Relaxed surfaces of Mg2Pt3Ge (R-3m)

Miller indices refer to the conventional cell with roughly a = 5.4 Å, c = 11.7 Å. A slab's termination, or an adsorbate's site, needn't be the most stable one. Unless it was free, the lattice is the bulk crystal's, which may come from another functional.

A (0001) slab (4 Ge, 8 Mg and 12 Pt atoms), relaxed in PBE with the first 6 atoms held:
24
Lattice="5.4976 0 0 0 9.522 0 0 0 22.1332" pbc="T T F"
Mg 2.749 1.587 10.595
Mg 0 6.348 10.595
Ge 0 3.174 11.067
Ge 2.749 7.935 11.067
Mg 0 0 11.538
Mg 2.749 4.761 11.538
Ge 0 9.48 7.17
Mg 2.749 1.947 7.904
Mg 0 6.292 7.934
Pt 0 1.734 8.91
Pt 1.397 8.838 9.138
Pt 4.1 8.838 9.138
Pt 1.4 4.083 9.197
Pt 4.098 4.083 9.197
Pt 2.749 6.398 9.165
Pt 1.349 7.026 12.936
Pt 4.149 7.026 12.936
Pt 1.351 2.271 12.995
Pt 4.146 2.271 12.995
Pt 0 4.711 12.968
Pt 2.749 9.375 13.224
Mg 2.749 4.817 14.2
Mg 0 9.162 14.229
Ge 2.749 1.629 14.963

A (0001) slab with H added as an adsorbate (4 Ge, 1 H, 8 Mg and 12 Pt atoms), relaxed in PBE with the first 15 atoms held:
25
Lattice="5.4976 0 0 0 9.522 0 0 0 22.1332" pbc="T T F"
Ge 0 9.48 5.92
Mg 2.749 1.947 6.654
Mg 0 6.292 6.684
Pt 0 1.734 7.66
Pt 1.4 4.083 7.947
Pt 4.098 4.083 7.947
Pt 2.749 6.398 7.915
Pt 1.397 8.838 7.888
Pt 4.1 8.838 7.888
Mg 2.749 1.587 9.345
Mg 0 6.348 9.345
Ge 0 3.174 9.817
Ge 2.749 7.935 9.817
Mg 0 0 10.288
Mg 2.749 4.761 10.288
Pt 1.369 7.077 11.75
Pt 4.128 7.077 11.75
Pt 1.352 2.301 11.766
Pt 4.145 2.301 11.766
Pt 0 4.7 11.776
Pt 2.749 9.429 11.908
H 0 6.3 12.735
Mg 2.749 4.727 12.963
Mg 0 9.367 12.988
Ge 2.749 1.613 13.738

A (0001) slab with H added as an adsorbate (4 Ge, 1 H, 8 Mg and 12 Pt atoms), relaxed in PBE with the first 15 atoms held:
25
Lattice="5.4976 0 0 0 9.522 0 0 0 22.1332" pbc="T T F"
Ge 0 9.48 5.92
Mg 2.749 1.947 6.654
Mg 0 6.292 6.684
Pt 0 1.734 7.66
Pt 1.4 4.083 7.947
Pt 4.098 4.083 7.947
Pt 2.749 6.398 7.915
Pt 1.397 8.838 7.888
Pt 4.1 8.838 7.888
Mg 2.749 1.587 9.345
Mg 0 6.348 9.345
Ge 0 3.174 9.817
Ge 2.749 7.935 9.817
Mg 0 0 10.288
Mg 2.749 4.761 10.288
Pt 0.116 4.744 11.746
Pt 4.286 7.162 11.715
Pt 1.134 2.129 11.77
Pt 3.931 2.585 11.778
Pt 1.525 7.101 11.815
Pt 2.897 9.504 11.871
H 0.141 6.339 12.739
Mg 2.919 4.928 12.972
Mg 0.076 9.351 12.998
Ge 2.65 1.677 13.708

A (0001) slab with H added as an adsorbate (4 Ge, 1 H, 8 Mg and 12 Pt atoms), relaxed in PBE with the first 15 atoms held:
25
Lattice="5.4976 0 0 0 9.522 0 0 0 22.1332" pbc="T T F"
Ge 0 9.48 5.92
Mg 2.749 1.947 6.654
Mg 0 6.292 6.684
Pt 0 1.734 7.66
Pt 1.4 4.083 7.947
Pt 4.098 4.083 7.947
Pt 2.749 6.398 7.915
Pt 1.397 8.838 7.888
Pt 4.1 8.838 7.888
Mg 2.749 1.587 9.345
Mg 0 6.348 9.345
Ge 0 3.174 9.817
Ge 2.749 7.935 9.817
Mg 0 0 10.288
Mg 2.749 4.761 10.288
Pt 0 4.728 11.708
Pt 1.347 2.286 11.754
Pt 4.15 2.286 11.754
Pt 1.331 7.048 11.754
Pt 4.167 7.048 11.754
Pt 2.749 9.439 12.029
H 2.749 7.782 12.759
Mg 2.749 4.706 12.958
Mg 0 9.353 12.992
Ge 2.749 1.756 13.766

A (0001) slab with H added as an adsorbate (4 Ge, 1 H, 8 Mg and 12 Pt atoms), relaxed in PBE with the first 15 atoms held:
25
Lattice="5.4976 0 0 0 9.522 0 0 0 22.1332" pbc="T T F"
Ge 0 9.48 5.92
Mg 2.749 1.947 6.654
Mg 0 6.292 6.684
Pt 0 1.734 7.66
Pt 1.4 4.083 7.947
Pt 4.098 4.083 7.947
Pt 2.749 6.398 7.915
Pt 1.397 8.838 7.888
Pt 4.1 8.838 7.888
Mg 2.749 1.587 9.345
Mg 0 6.348 9.345
Ge 0 3.174 9.817
Ge 2.749 7.935 9.817
Mg 0 0 10.288
Mg 2.749 4.761 10.288
Pt 4.388 2.071 11.731
Pt 5.332 4.797 11.69
Pt 1.181 7.108 11.672
Pt 1.59 2.706 11.805
Pt 3.992 7.11 11.75
Pt 2.513 9.478 11.879
Mg 2.569 5.031 12.953
Mg 5.372 9.231 12.986
Ge 2.87 1.664 13.596
H 2.692 1.634 15.154

A (0001) slab (4 Ge, 8 Mg and 12 Pt atoms), relaxed in PBE with the first 15 atoms held:
24
Lattice="5.4976 0 0 0 9.522 0 0 0 22.1332" pbc="T T F"
Ge 0 9.48 5.92
Mg 2.749 1.947 6.654
Mg 0 6.292 6.684
Pt 0 1.734 7.66
Pt 1.4 4.083 7.947
Pt 4.098 4.083 7.947
Pt 2.749 6.398 7.915
Pt 1.397 8.838 7.888
Pt 4.1 8.838 7.888
Mg 2.749 1.587 9.345
Mg 0 6.348 9.345
Ge 0 3.174 9.817
Ge 2.749 7.935 9.817
Mg 0 0 10.288
Mg 2.749 4.761 10.288
Pt 0.114 4.77 11.694
Pt 1.489 7.072 11.736
Pt 4.295 7.115 11.67
Pt 1.114 2.1 11.768
Pt 3.918 2.597 11.773
Pt 2.911 9.473 11.881
Mg 2.922 4.981 12.951
Mg 0.103 9.232 12.985
Ge 2.649 1.656 13.685

A (0001) slab with CH3 added as an adsorbate (1 C, 4 Ge, 3 H, 8 Mg and 12 Pt atoms), relaxed in PBE with the first 15 atoms held:
28
Lattice="5.4976 0 0 0 9.522 0 0 0 22.1332" pbc="T T F"
Ge 0 9.48 5.92
Mg 2.749 1.947 6.654
Mg 0 6.292 6.684
Pt 0 1.734 7.66
Pt 1.4 4.083 7.947
Pt 4.098 4.083 7.947
Pt 2.749 6.398 7.915
Pt 1.397 8.838 7.888
Pt 4.1 8.838 7.888
Mg 2.749 1.587 9.345
Mg 0 6.348 9.345
Ge 0 3.174 9.817
Ge 2.749 7.935 9.817
Mg 0 0 10.288
Mg 2.749 4.761 10.288
Pt 4.392 2.067 11.736
Pt 5.34 4.795 11.691
Pt 1.177 7.114 11.669
Pt 3.992 7.104 11.749
Pt 1.585 2.699 11.828
Pt 2.518 9.485 11.879
Mg 2.544 5.052 12.944
Mg 5.374 9.219 12.967
Ge 2.873 1.66 13.605
C 2.702 1.618 15.598
H 2.759 0.577 15.937
H 1.738 2.053 15.89
H 3.519 2.196 16.047

A (0001) slab with CH3 added as an adsorbate (1 C, 4 Ge, 3 H, 8 Mg and 12 Pt atoms), relaxed in PBE with the first 15 atoms held:
28
Lattice="5.4976 0 0 0 9.522 0 0 0 22.1332" pbc="T T F"
Ge 0 9.48 5.92
Mg 2.749 1.947 6.654
Mg 0 6.292 6.684
Pt 0 1.734 7.66
Pt 1.4 4.083 7.947
Pt 4.098 4.083 7.947
Pt 2.749 6.398 7.915
Pt 1.397 8.838 7.888
Pt 4.1 8.838 7.888
Mg 2.749 1.587 9.345
Mg 0 6.348 9.345
Ge 0 3.174 9.817
Ge 2.749 7.935 9.817
Mg 0 0 10.288
Mg 2.749 4.761 10.288
Pt 1.34 2.251 11.726
Pt 4.155 2.253 11.726
Pt 0 4.735 11.658
Pt 1.333 7.071 11.663
Pt 4.162 7.069 11.664
Pt 2.749 9.392 11.963
Mg 5.497 9.259 12.995
Mg 2.742 5.13 13.238
Ge 2.749 1.677 13.688
C 2.732 4.96 15.355
H 1.87 4.386 15.719
H 3.656 4.498 15.729
H 2.665 5.982 15.759
